Relaxed point defects in Zn5Te4Se (P3m1)

Each is one defect in a periodic cell, named by the atoms that it adds and removes. Nearby atoms may have rearranged, and its site needn't be the most stable one. Unless it was free, the lattice is the bulk crystal's, which may come from another functional.

La in place of one Zn atom (LaSe8Te32Zn39, atomic moments summing to 0.4 μB), loosely relaxed in HSE06:
80
Lattice="8.4617 0 0 4.2309 7.328 0 0 0 34.8023" pbc="T T T"
Zn 4.249 0.021 0.001
Zn 2.131 3.688 0.002
Zn 6.366 3.688 0.001
Te 6.327 3.646 2.633
Te 10.548 3.647 2.636
Te 8.439 7.3 2.634
Te 12.67 7.315 2.621
Zn 4.199 2.411 3.545
Zn 8.429 2.409 3.571
Zn 6.305 6.082 3.56
Zn 10.558 6.084 3.559
Se 8.473 2.45 6.042
Se 4.245 2.454 5.992
Se 6.358 6.133 6.023
Se 10.613 6.127 6.021
Zn 0.034 0.022 6.737
Zn 4.269 0.034 6.689
Zn 2.158 3.69 6.709
Zn 6.358 3.698 6.714
Te 2.11 3.625 9.323
Te 6.252 3.62 9.323
Te 8.457 7.296 9.31
Te 4.225 7.297 9.478
Zn 8.397 2.504 10.219
Zn 4.167 2.362 10.323
Zn 6.419 6.01 10.299
Zn 10.487 6.022 10.325
Se 8.442 2.958 12.593
Se 4.229 2.356 12.749
Se 6.62 5.931 12.714
Se 10.399 5.918 12.771
La 8.504 0.203 12.906
Zn 2.177 3.491 13.526
Zn 6.264 3.563 13.507
Zn 8.474 7.324 13.525
Te 6.338 3.661 16.143
Te 12.682 7.325 16.096
Te 2.114 3.659 16.162
Te 8.456 7.324 16.153
Zn 4.221 2.434 17.072
Zn 8.45 2.417 17.063
Zn 6.318 6.099 17.06
Zn 10.574 6.097 17.068
Te 4.255 2.459 19.702
Te 8.483 2.46 19.694
Te 6.366 6.129 19.69
Te 10.597 6.128 19.701
Zn 0.028 0.028 20.617
Zn 4.259 0.026 20.617
Zn 2.145 3.69 20.613
Zn 6.378 3.693 20.612
Te 6.341 3.658 23.242
Te 10.571 3.656 23.243
Te 8.455 7.32 23.246
Te 12.687 7.321 23.246
Zn 4.218 2.428 24.163
Zn 8.448 2.428 24.165
Zn 6.332 6.091 24.165
Zn 10.563 6.09 24.164
Te 4.246 2.459 26.793
Te 8.477 2.46 26.794
Te 6.362 6.123 26.794
Te 10.593 6.123 26.793
Zn 0.023 0.026 27.711
Zn 4.254 0.026 27.711
Zn 2.139 3.69 27.711
Zn 6.369 3.69 27.712
Te 6.337 3.658 30.34
Te 10.57 3.658 30.338
Te 8.453 7.323 30.339
Te 12.684 7.322 30.339
Zn 4.214 2.428 31.259
Zn 8.445 2.429 31.254
Zn 6.33 6.092 31.256
Zn 10.56 6.091 31.256
Te 4.24 2.457 33.891
Te 8.472 2.46 33.882
Te 6.358 6.121 33.884
Te 10.588 6.121 33.885
Zn 0.019 0.026 34.795

La in place of one Zn atom (LaSe8Te32Zn39, charge -1), loosely relaxed in HSE06:
80
Lattice="8.4617 0 0 4.2309 7.328 0 0 0 34.8023" pbc="T T T"
Zn 4.236 0.023 -0.002
Zn 6.352 3.691 0.001
Zn 10.579 3.693 0.001
Te 6.293 3.649 2.612
Te 10.519 3.65 2.612
Te 8.413 7.295 2.608
Te 12.639 7.318 2.603
Zn 4.162 2.405 3.534
Zn 8.396 2.414 3.566
Zn 6.273 6.085 3.558
Zn 10.529 6.083 3.56
Se 4.21 2.444 5.955
Se 8.435 2.446 6.001
Se 6.312 6.138 5.991
Se 10.568 6.114 5.994
Zn 4.235 0.034 6.713
Zn 2.137 3.677 6.73
Zn 6.326 3.701 6.69
Zn 8.445 0.025 6.759
Te 6.176 3.612 9.26
Te 10.508 3.575 9.309
Te 8.409 7.27 9.297
Te 12.612 7.27 9.434
Zn 8.29 2.475 10.233
Zn 6.346 5.992 10.278
Zn 4.121 2.339 10.361
Zn 10.428 5.979 10.355
Se 8.491 2.894 12.56
Se 4.398 2.339 12.749
Se 10.406 5.712 12.731
Se 6.632 6.012 12.662
La 8.423 0.124 13.042
Zn 6.372 3.638 13.393
Zn 8.693 7.27 13.432
Zn 2.176 1.884 14.152
Te 4.272 0.079 16.11
Te 6.387 3.715 16.088
Te 10.634 3.821 16.124
Te 8.447 0.12 16.196
Zn 4.222 2.54 17.037
Zn 6.355 6.168 16.967
Zn 8.561 2.591 17.056
Zn 10.593 6.211 17.133
Te 4.294 2.522 19.702
Te 8.505 2.536 19.71
Te 6.384 6.195 19.655
Te 10.605 6.19 19.783
Zn 0.054 0.094 20.597
Zn 4.253 0.094 20.617
Zn 2.18 3.736 20.608
Zn 6.402 3.774 20.602
Te 8.481 0.046 23.251
Te 4.239 0.052 23.264
Te 6.364 3.717 23.252
Te 10.598 3.702 23.263
Zn 10.586 6.144 24.144
Zn 4.246 2.485 24.162
Zn 8.471 2.479 24.155
Zn 6.352 6.148 24.165
Te 4.258 2.484 26.802
Te 8.488 2.484 26.796
Te 6.372 6.147 26.804
Te 10.605 6.149 26.788
Zn 0.03 0.048 27.705
Zn 4.266 0.046 27.703
Zn 2.148 3.714 27.703
Zn 6.38 3.71 27.707
Te 4.22 0 30.333
Te 8.45 0.001 30.334
Te 6.334 3.665 30.336
Te 10.567 3.665 30.333
Zn 8.442 2.435 31.25
Zn 4.209 2.434 31.254
Zn 6.326 6.098 31.252
Zn 10.557 6.098 31.251
Te 4.227 2.462 33.876
Te 8.46 2.464 33.868
Te 6.343 6.124 33.872
Te 10.577 6.125 33.871
Zn 8.467 0.03 34.796

Tl in place of one Zn atom (Se8Te32TlZn39, charge +1), loosely relaxed in r2SCAN+rVV10:
80
Lattice="8.4617 0 0 4.2309 7.328 0 0 0 34.8023" pbc="T T T"
Zn 0.037 0.035 0.083
Zn 4.266 0.021 0.089
Zn 6.348 3.695 0.084
Zn 10.587 3.702 0.09
Te 2.111 3.645 2.684
Te 6.34 3.642 2.679
Te 4.226 7.306 2.68
Te 8.459 7.303 2.683
Zn 4.219 2.408 3.62
Zn 8.449 2.409 3.618
Zn 6.333 6.072 3.619
Zn 10.566 6.073 3.625
Se 4.225 2.466 6.046
Se 8.457 2.467 6.044
Se 6.342 6.131 6.045
Se 10.573 6.131 6.049
Zn 6.352 3.705 6.75
Zn 4.236 0.042 6.752
Zn 8.468 0.041 6.751
Zn 10.583 3.705 6.751
Te 6.319 3.642 9.37
Te 10.55 3.641 9.371
Te 8.434 7.306 9.372
Te 12.667 7.306 9.37
Zn 4.196 2.411 10.294
Zn 8.425 2.411 10.291
Zn 6.311 6.074 10.291
Zn 10.543 6.075 10.288
Se 4.246 2.451 12.738
Se 8.476 2.452 12.735
Se 6.362 6.114 12.735
Se 10.594 6.115 12.732
Zn 0.031 0.023 13.407
Zn 4.262 0.019 13.41
Zn 2.143 3.688 13.41
Zn 6.377 3.686 13.415
Te 2.11 3.637 16.057
Te 6.349 3.636 16.061
Te 4.231 7.299 16.056
Te 8.462 7.292 16.057
Zn 4.222 2.402 16.935
Zn 8.456 2.401 16.963
Zn 6.338 6.069 16.96
Zn 10.573 6.069 16.962
Te 4.227 2.453 19.577
Te 8.471 2.451 19.615
Te 6.348 6.132 19.611
Te 10.594 6.128 19.612
Zn 6.346 3.688 20.447
Zn 4.248 0.029 20.487
Zn 8.477 0.028 20.542
Zn 10.591 3.695 20.486
Te 6.287 3.605 23.094
Te 2.114 3.658 23.147
Te 8.474 7.302 23.147
Te 4.253 7.315 23.219
Zn 8.427 2.462 23.98
Zn 6.373 6.021 23.985
Zn 4.191 2.394 24.084
Zn 10.572 6.075 24.085
Te 4.033 2.323 26.743
Te 8.297 2.91 26.657
Te 6.645 5.752 26.666
Te 10.756 6.201 26.726
Tl 0.481 0.299 27.57
Zn 10.582 3.833 27.764
Zn 8.62 7.249 27.759
Zn 6.003 3.49 27.912
Te 8.434 7.302 30.348
Te 6.316 3.62 30.439
Te 10.552 3.643 30.351
Te 4.218 7.298 30.398
Zn 6.329 6.076 31.348
Zn 10.509 6.059 31.329
Zn 4.178 2.394 31.355
Zn 8.458 2.396 31.355
Te 4.223 2.452 33.945
Te 8.465 2.47 33.945
Te 6.37 6.124 33.94
Te 10.604 6.128 33.921

Tl in place of one Zn atom (Se8Te32TlZn39, charge -1), loosely relaxed in r2SCAN+rVV10:
80
Lattice="8.4617 0 0 4.2309 7.328 0 0 0 34.8023" pbc="T T T"
Zn 4.238 0.032 0.014
Zn 8.47 0.032 0.011
Zn 6.355 3.696 0.008
Zn 10.583 3.697 0.011
Te 6.336 3.624 2.607
Te 10.553 3.625 2.612
Te 4.216 7.282 2.61
Te 8.444 7.284 2.615
Zn 4.208 2.398 3.539
Zn 8.434 2.379 3.567
Zn 6.318 6.048 3.574
Zn 10.557 6.054 3.571
Se 4.235 2.447 5.952
Se 8.457 2.384 5.983
Se 6.342 6.071 5.99
Se 10.564 6.072 5.987
Zn 4.238 0.03 6.673
Zn 2.115 3.632 6.701
Zn 6.378 3.642 6.726
Zn 4.236 7.291 6.771
Te 8.4 7.28 9.247
Te 2.065 3.516 9.294
Te 6.341 3.517 9.323
Te 4.176 7.192 9.366
Zn 6.335 5.963 10.21
Zn 10.447 5.957 10.182
Zn 4.189 2.346 10.313
Zn 8.427 2.3 10.382
Se 10.267 5.897 12.559
Se 6.618 5.981 12.588
Se 4.215 2.447 12.726
Se 8.475 2.074 12.771
Zn 4.257 0.039 13.342
Zn 10.333 3.52 13.31
Zn 6.733 3.642 13.372
Tl 4.22 5.602 14.063
Te 4.283 0.078 16.037
Te 6.405 3.785 16.098
Te 10.568 3.795 16.069
Te 8.519 0.296 16.329
Zn 4.23 2.525 16.918
Zn 6.361 6.244 17.027
Zn 10.661 6.258 17.019
Zn 8.489 2.698 17.207
Te 4.234 2.558 19.613
Te 6.386 6.228 19.699
Te 10.583 6.227 19.681
Te 8.459 2.618 19.817
Zn 8.492 0.127 20.548
Zn 4.26 0.147 20.603
Zn 6.299 3.813 20.62
Zn 10.634 3.81 20.614
Te 4.239 0.074 23.248
Te 8.461 0.053 23.217
Te 6.336 3.734 23.259
Te 10.592 3.722 23.257
Zn 8.455 2.482 24.132
Zn 4.23 2.494 24.185
Zn 6.34 6.175 24.153
Zn 10.575 6.158 24.156
Te 4.23 2.489 26.812
Te 8.461 2.495 26.778
Te 6.345 6.16 26.789
Te 10.579 6.158 26.793
Zn 4.238 0.049 27.714
Zn 8.47 0.063 27.709
Zn 6.356 3.723 27.709
Zn 10.581 3.723 27.711
Te 6.34 3.658 30.334
Te 10.568 3.658 30.336
Te 8.453 7.32 30.336
Te 12.684 7.321 30.332
Zn 4.214 2.422 31.263
Zn 8.445 2.421 31.263
Zn 6.329 6.086 31.264
Zn 10.561 6.086 31.264
Te 4.23 2.464 33.878
Te 8.462 2.462 33.876
Te 6.347 6.127 33.877
Te 10.577 6.127 33.877

Tl in place of one Zn atom (Se8Te32TlZn39, atomic moments summing to 0.7 μB), loosely relaxed in r2SCAN+rVV10:
80
Lattice="8.4617 0 0 4.2309 7.328 0 0 0 34.8023" pbc="T T T"
Te 6.343 3.646 2.61
Te 10.561 3.643 2.609
Te 4.22 7.308 2.609
Te 8.451 7.294 2.611
Zn 4.215 2.407 3.508
Zn 8.446 2.406 3.547
Zn 6.322 6.077 3.547
Zn 10.567 6.073 3.544
Se 4.233 2.464 5.943
Se 8.46 2.457 5.988
Se 6.339 6.131 5.987
Se 10.583 6.13 5.983
Zn 4.242 0.045 6.649
Zn 2.135 3.695 6.647
Zn 8.472 0.038 6.725
Zn 6.351 3.699 6.656
Te 4.207 0.008 9.272
Te 2.116 3.633 9.271
Te 6.3 3.635 9.282
Te 12.667 7.314 9.37
Zn 8.43 2.462 10.197
Zn 6.35 6.061 10.197
Zn 10.505 6.058 10.2
Zn 4.197 2.413 10.288
Se 8.467 2.729 12.612
Se 6.583 5.969 12.616
Se 10.424 6.015 12.628
Se 4.223 2.427 12.741
Tl 0.067 0.05 13.442
Zn 10.59 3.703 13.443
Zn 8.497 7.307 13.436
Zn 6.337 3.66 13.464
Te 2.123 3.632 16.087
Te 6.348 3.638 16.11
Te 8.461 7.309 16.082
Te 4.233 7.308 16.381
Zn 4.227 2.405 17.055
Zn 8.459 2.466 17.104
Zn 6.388 6.048 17.096
Zn 10.522 6.044 17.078
Te 4.239 2.458 19.683
Te 8.471 2.491 19.723
Te 6.376 6.117 19.719
Te 10.571 6.117 19.706
Zn 4.25 0.036 20.646
Zn 8.477 0.034 20.585
Zn 2.142 3.696 20.645
Zn 6.351 3.693 20.643
Te 4.233 7.305 23.219
Te 2.127 3.635 23.258
Te 6.344 3.636 23.254
Te 8.465 7.307 23.258
Zn 4.228 2.404 24.189
Zn 8.459 2.403 24.162
Zn 6.335 6.074 24.163
Zn 10.577 6.072 24.165
Te 4.236 2.463 26.803
Te 8.468 2.459 26.784
Te 6.351 6.126 26.785
Te 10.584 6.127 26.786
Zn 4.243 0.029 27.714
Zn 8.474 0.031 27.715
Zn 6.362 3.696 27.715
Zn 10.586 3.697 27.714
Te 2.115 3.648 30.334
Te 6.348 3.648 30.334
Te 4.232 7.312 30.333
Te 8.463 7.311 30.333
Zn 4.224 2.413 31.259
Zn 8.455 2.413 31.259
Zn 6.34 6.077 31.259
Zn 10.571 6.077 31.259
Te 4.231 2.465 33.878
Te 8.461 2.465 33.876
Te 6.346 6.129 33.876
Te 10.578 6.13 33.877
Zn 4.236 0.033 34.799
Zn 8.468 0.035 34.797
Zn 6.352 3.699 34.798
Zn 10.581 3.699 34.797

As in place of one Te atom (AsSe8Te31Zn40, charge -1), relaxed in r2SCAN+rVV10:
80
Lattice="8.4617 0 0 4.2309 7.328 0 0 0 34.8023" pbc="T T T"
Zn 4.24 0.033 0.012
Zn 8.471 0.034 0.012
Zn 6.355 3.697 0.011
Zn 10.586 3.697 0.011
Te 2.11 3.647 2.638
Te 6.341 3.647 2.638
Te 4.225 7.311 2.639
Te 8.456 7.311 2.64
Zn 4.218 2.413 3.582
Zn 8.448 2.413 3.582
Zn 6.333 6.076 3.582
Zn 10.564 6.077 3.582
Se 4.225 2.465 6.021
Se 8.457 2.465 6.021
Se 6.341 6.129 6.021
Se 10.572 6.129 6.021
Zn 4.238 0.04 6.753
Zn 8.468 0.04 6.752
Zn 6.352 3.704 6.752
Zn 10.584 3.704 6.753
Te 6.323 3.644 9.368
Te 10.554 3.643 9.369
Te 8.437 7.307 9.37
Te 12.669 7.308 9.368
Zn 4.199 2.411 10.332
Zn 8.429 2.411 10.327
Zn 6.31 6.073 10.334
Zn 10.545 6.075 10.332
Se 8.485 2.454 12.748
Se 4.252 2.453 12.756
Se 6.363 6.116 12.757
Se 10.599 6.117 12.755
Zn 0.039 0.034 13.528
Zn 4.269 0.025 13.511
Zn 2.155 3.69 13.525
Zn 6.391 3.689 13.524
Te 8.457 0.015 16.133
Te 2.102 3.627 16.127
Te 6.373 3.615 16.126
Te 8.452 7.294 16.112
Zn 4.226 2.407 17.051
Zn 6.316 6.057 17.062
Zn 10.573 6.069 17.055
Zn 8.459 2.413 17.284
Te 4.242 2.484 19.654
As 8.481 2.468 19.669
Te 6.325 6.109 19.673
Te 10.607 6.105 19.662
Zn 6.532 3.593 20.448
Zn 10.432 3.587 20.449
Zn 4.242 0.028 20.48
Zn 8.473 0.226 20.457
Te 2.113 3.645 23.154
Te 6.355 3.64 23.154
Te 4.229 7.317 23.157
Te 8.462 7.313 23.158
Zn 4.225 2.421 24.06
Zn 8.46 2.413 24.08
Zn 6.337 6.073 24.053
Zn 10.573 6.074 24.06
Te 4.234 2.467 26.729
Te 8.465 2.468 26.744
Te 6.35 6.129 26.725
Te 10.581 6.129 26.729
Zn 4.24 0.034 27.645
Zn 8.472 0.033 27.649
Zn 6.354 3.701 27.652
Zn 10.588 3.7 27.652
Te 2.117 3.647 30.311
Te 6.348 3.647 30.311
Te 4.233 7.31 30.309
Te 8.462 7.311 30.308
Zn 4.226 2.411 31.24
Zn 8.457 2.411 31.239
Zn 6.341 6.076 31.241
Zn 10.572 6.077 31.24
Te 4.233 2.464 33.882
Te 8.464 2.464 33.881
Te 6.349 6.128 33.883
Te 10.579 6.128 33.882

As in place of one Te atom (AsSe18Te71Zn90, charge +1), relaxed in r2SCAN+rVV10:
180
Lattice="12.6926 0 0 6.3463 10.9921 0 0 0 34.8023" pbc="T T T"
Zn 4.233 0.027 0.016
Zn 8.464 0.028 0.017
Zn 12.694 0.028 0.017
Zn 6.348 3.691 0.015
Zn 10.579 3.692 0.017
Zn 14.811 3.693 0.017
Zn 8.464 7.355 0.018
Zn 12.696 7.356 0.014
Zn 16.926 7.355 0.016
Te 2.108 3.64 2.637
Te 6.337 3.638 2.634
Te 10.567 3.639 2.636
Te 4.223 7.303 2.636
Te 8.451 7.304 2.637
Te 12.682 7.302 2.633
Te 6.337 10.97 2.637
Te 10.569 10.965 2.635
Te 14.8 10.965 2.636
Zn 4.218 2.409 3.58
Zn 8.448 2.409 3.579
Zn 12.68 2.413 3.58
Zn 6.333 6.073 3.58
Zn 10.563 6.076 3.579
Zn 14.795 6.076 3.579
Zn 8.449 9.739 3.58
Zn 12.681 9.737 3.58
Zn 16.912 9.738 3.58
Se 4.225 2.463 6.025
Se 8.455 2.462 6.024
Se 12.686 2.463 6.025
Se 6.34 6.126 6.025
Se 10.571 6.127 6.024
Se 14.801 6.127 6.024
Se 8.455 9.79 6.025
Se 12.686 9.79 6.024
Se 16.917 9.791 6.025
Zn 4.23 0.032 6.736
Zn 8.46 0.032 6.737
Zn 12.692 0.033 6.736
Zn 6.345 3.696 6.736
Zn 10.576 3.697 6.736
Zn 14.807 3.697 6.737
Zn 8.461 7.36 6.736
Zn 12.691 7.36 6.737
Zn 16.922 7.36 6.737
Te 6.32 3.645 9.373
Te 10.55 3.646 9.373
Te 14.782 3.647 9.373
Te 8.436 7.309 9.373
Te 12.666 7.31 9.374
Te 16.898 7.311 9.373
Te 10.553 10.972 9.373
Te 14.784 10.971 9.374
Te 19.016 10.975 9.373
Zn 4.201 2.42 10.307
Zn 8.433 2.418 10.308
Zn 12.663 2.422 10.309
Zn 6.317 6.084 10.308
Zn 10.548 6.085 10.31
Zn 14.779 6.086 10.309
Zn 8.434 9.748 10.309
Zn 12.665 9.748 10.309
Zn 16.898 9.748 10.309
Se 4.237 2.447 12.762
Se 8.467 2.446 12.762
Se 12.699 2.448 12.762
Se 6.352 6.11 12.762
Se 10.583 6.111 12.763
Se 14.813 6.111 12.763
Se 8.469 9.775 12.762
Se 12.699 9.774 12.763
Se 16.93 9.774 12.762
Zn 0.014 0.013 13.452
Zn 4.245 0.012 13.455
Zn 8.477 0.01 13.453
Zn 2.129 3.676 13.455
Zn 6.36 3.676 13.454
Zn 10.592 3.675 13.454
Zn 4.244 7.341 13.454
Zn 8.475 7.342 13.454
Zn 12.707 7.341 13.453
Te 2.106 3.628 16.106
Te 6.341 3.631 16.107
Te 10.581 3.629 16.105
Te 4.228 7.303 16.106
Te 8.458 7.305 16.104
Te 12.69 7.296 16.103
Te 6.344 10.963 16.098
Te 10.569 10.954 16.107
Te 14.81 10.955 16.106
Zn 4.221 2.401 17.026
Zn 8.459 2.404 17.024
Zn 6.342 6.072 17.024
Zn 10.57 6.069 17.021
Zn 14.804 6.067 17.025
Zn 12.687 9.732 17.028
Zn 16.926 9.736 17.047
Zn 12.687 2.399 17.052
Zn 8.449 9.736 17.05
Te 12.694 2.415 19.676
Te 4.227 2.457 19.656
Te 8.465 2.458 19.657
Te 6.345 6.123 19.656
Te 10.574 6.119 19.654
Te 14.81 6.115 19.659
Te 8.431 9.805 19.676
Te 12.689 9.796 19.661
Te 16.949 9.8 19.673
Zn 4.22 0.024 20.601
Zn 8.481 0.022 20.597
Zn 6.351 3.689 20.586
Zn 10.6 3.682 20.591
Zn 14.8 3.678 20.599
Zn 8.467 7.366 20.588
Zn 12.696 7.355 20.576
Zn 16.927 7.363 20.592
Zn 12.694 0.02 20.82
Te 6.314 3.619 23.213
Te 10.578 3.616 23.215
Te 14.747 3.606 23.219
Te 8.438 7.315 23.212
Te 12.672 7.289 23.206
Te 16.905 7.327 23.215
Te 10.507 10.934 23.22
Te 14.822 10.94 23.217
As 19.006 10.955 23.207
Zn 12.632 2.177 24.071
Zn 4.17 2.384 24.13
Zn 8.442 2.394 24.125
Zn 6.315 6.066 24.123
Zn 10.532 6.054 24.131
Zn 14.786 6.053 24.132
Zn 12.656 9.73 24.126
Zn 8.21 9.799 24.068
Zn 17.069 9.818 24.086
Te 12.683 2.441 26.722
Te 8.438 9.782 26.723
Te 16.927 9.784 26.731
Te 4.221 2.44 26.76
Te 8.456 2.454 26.757
Te 6.339 6.113 26.756
Te 10.57 6.117 26.761
Te 14.803 6.109 26.759
Te 12.688 9.781 26.754
Zn 8.479 0.016 27.684
Zn 12.697 0.029 27.702
Zn 6.344 3.682 27.702
Zn 10.594 3.673 27.684
Zn 14.792 3.661 27.681
Zn 12.697 7.349 27.691
Zn 8.461 7.367 27.687
Zn 16.927 7.362 27.687
Zn 10.555 10.988 27.684
Te 2.107 3.634 30.31
Te 6.339 3.633 30.324
Te 10.571 3.632 30.313
Te 4.227 7.3 30.311
Te 8.453 7.298 30.313
Te 12.687 7.299 30.318
Te 6.338 10.964 30.323
Te 10.566 10.959 30.312
Te 14.802 10.961 30.31
Zn 4.217 2.405 31.255
Zn 8.455 2.403 31.255
Zn 12.682 2.407 31.259
Zn 6.336 6.071 31.257
Zn 10.566 6.069 31.254
Zn 14.801 6.069 31.253
Zn 8.449 9.732 31.26
Zn 12.682 9.735 31.254
Zn 16.912 9.733 31.258
Te 4.227 2.46 33.876
Te 8.46 2.46 33.877
Te 12.691 2.462 33.879
Te 6.344 6.125 33.879
Te 10.575 6.125 33.876
Te 14.806 6.125 33.875
Te 8.458 9.788 33.88
Te 12.69 9.79 33.874
Te 16.92 9.789 33.878

As in place of one Te atom (AsSe18Te71Zn90, atomic moments summing to 0.7 μB), relaxed in r2SCAN+rVV10:
180
Lattice="12.6926 0 0 6.3463 10.9921 0 0 0 34.8023" pbc="T T T"
Zn 4.229 0.025 0.01
Zn 8.46 0.025 0.01
Zn 12.69 0.027 0.01
Zn 6.345 3.688 0.008
Zn 10.576 3.69 0.01
Zn 14.806 3.69 0.011
Zn 8.461 7.353 0.01
Zn 12.692 7.354 0.007
Zn 16.922 7.353 0.01
Te 2.107 3.64 2.64
Te 6.337 3.638 2.637
Te 10.567 3.639 2.639
Te 4.223 7.304 2.64
Te 8.45 7.304 2.639
Te 12.683 7.302 2.636
Te 6.338 10.971 2.639
Te 10.569 10.966 2.639
Te 14.8 10.965 2.639
Zn 4.221 2.412 3.574
Zn 8.451 2.411 3.574
Zn 12.682 2.415 3.575
Zn 6.336 6.075 3.575
Zn 10.566 6.077 3.573
Zn 14.798 6.078 3.574
Zn 8.451 9.741 3.574
Zn 12.683 9.739 3.574
Zn 16.915 9.741 3.575
Se 4.224 2.461 6.026
Se 8.454 2.461 6.025
Se 12.685 2.462 6.026
Se 6.338 6.125 6.026
Se 10.57 6.126 6.025
Se 14.8 6.126 6.025
Se 8.454 9.789 6.025
Se 12.685 9.789 6.025
Se 16.916 9.79 6.026
Zn 4.228 0.031 6.735
Zn 8.459 0.031 6.736
Zn 12.69 0.031 6.736
Zn 6.344 3.694 6.736
Zn 10.574 3.695 6.735
Zn 14.805 3.695 6.735
Zn 8.459 7.359 6.735
Zn 12.69 7.359 6.736
Zn 16.921 7.359 6.736
Te 6.32 3.646 9.373
Te 10.551 3.648 9.372
Te 14.781 3.648 9.372
Te 8.435 7.31 9.373
Te 12.666 7.311 9.373
Te 16.898 7.311 9.373
Te 10.553 10.973 9.372
Te 14.784 10.972 9.374
Te 19.016 10.976 9.373
Zn 4.201 2.421 10.308
Zn 8.434 2.42 10.308
Zn 12.663 2.423 10.309
Zn 6.317 6.085 10.309
Zn 10.548 6.086 10.31
Zn 14.779 6.086 10.31
Zn 8.434 9.749 10.309
Zn 12.665 9.749 10.31
Zn 16.898 9.75 10.309
Se 4.234 2.446 12.757
Se 8.464 2.444 12.757
Se 12.696 2.446 12.757
Se 6.348 6.11 12.758
Se 10.58 6.11 12.759
Se 14.81 6.11 12.758
Se 8.465 9.774 12.758
Se 12.695 9.774 12.758
Se 16.927 9.773 12.757
Zn 0.01 0.011 13.462
Zn 4.24 0.011 13.459
Zn 8.474 0.009 13.458
Zn 2.125 3.675 13.459
Zn 6.357 3.675 13.459
Zn 10.589 3.674 13.458
Zn 4.24 7.341 13.46
Zn 8.471 7.341 13.459
Zn 12.703 7.339 13.457
Te 2.108 3.629 16.102
Te 6.342 3.634 16.103
Te 10.58 3.63 16.101
Te 4.229 7.304 16.105
Te 8.459 7.306 16.102
Te 12.69 7.298 16.1
Te 6.343 10.965 16.1
Te 10.569 10.955 16.103
Te 14.81 10.957 16.103
Zn 4.225 2.404 17.031
Zn 8.46 2.407 17.029
Zn 6.345 6.074 17.031
Zn 10.572 6.07 17.029
Zn 14.806 6.069 17.031
Zn 12.689 9.735 17.032
Zn 12.689 2.404 17.058
Zn 8.451 9.739 17.058
Zn 16.925 9.739 17.056
Te 12.692 2.415 19.678
Te 4.228 2.458 19.657
Te 8.462 2.459 19.657
Te 6.343 6.126 19.66
Te 10.572 6.119 19.657
Te 14.812 6.116 19.66
Te 8.429 9.807 19.678
Te 12.69 9.796 19.661
Te 16.947 9.803 19.677
Zn 4.219 0.021 20.599
Zn 8.474 0.023 20.597
Zn 6.348 3.69 20.587
Zn 10.595 3.68 20.593
Zn 14.797 3.675 20.597
Zn 8.464 7.366 20.592
Zn 12.695 7.353 20.575
Zn 16.924 7.365 20.595
Zn 12.69 0.02 20.829
Te 6.325 3.628 23.213
Te 10.583 3.623 23.216
Te 14.759 3.615 23.217
Te 8.45 7.324 23.215
Te 12.685 7.299 23.206
Te 16.916 7.337 23.218
Te 10.523 10.946 23.219
Te 14.83 10.948 23.218
As 19.021 10.966 23.215
Zn 12.648 2.194 24.067
Zn 4.184 2.397 24.122
Zn 8.452 2.402 24.122
Zn 6.331 6.077 24.119
Zn 10.546 6.063 24.127
Zn 14.802 6.064 24.128
Zn 12.672 9.742 24.123
Zn 8.236 9.816 24.066
Zn 17.084 9.833 24.082
Te 12.687 2.444 26.726
Te 8.443 9.787 26.728
Te 16.929 9.787 26.732
Te 4.223 2.447 26.757
Te 8.46 2.454 26.757
Te 6.342 6.118 26.757
Te 10.571 6.12 26.761
Te 14.804 6.116 26.759
Te 12.688 9.786 26.755
Zn 4.211 0.004 27.681
Zn 8.478 0.014 27.679
Zn 12.696 0.028 27.695
Zn 6.346 3.684 27.694
Zn 10.594 3.674 27.679
Zn 14.794 3.667 27.677
Zn 8.461 7.369 27.683
Zn 12.694 7.352 27.687
Zn 16.926 7.363 27.681
Te 2.112 3.633 30.314
Te 6.342 3.634 30.322
Te 10.573 3.631 30.315
Te 4.229 7.299 30.314
Te 8.456 7.299 30.317
Te 12.688 7.299 30.32
Te 6.342 10.964 30.325
Te 10.572 10.961 30.315
Te 14.806 10.962 30.312
Zn 8.458 2.405 31.249
Zn 10.57 6.069 31.249
Zn 14.805 6.07 31.247
Zn 12.688 9.737 31.248
Zn 4.224 2.406 31.25
Zn 12.688 2.408 31.252
Zn 6.341 6.072 31.252
Zn 8.455 9.735 31.253
Zn 16.919 9.735 31.251
Te 4.227 2.461 33.881
Te 8.46 2.46 33.88
Te 12.689 2.463 33.881
Te 6.343 6.125 33.882
Te 10.575 6.125 33.879
Te 14.805 6.125 33.878
Te 8.457 9.789 33.883
Te 12.689 9.79 33.878
Te 16.919 9.789 33.881
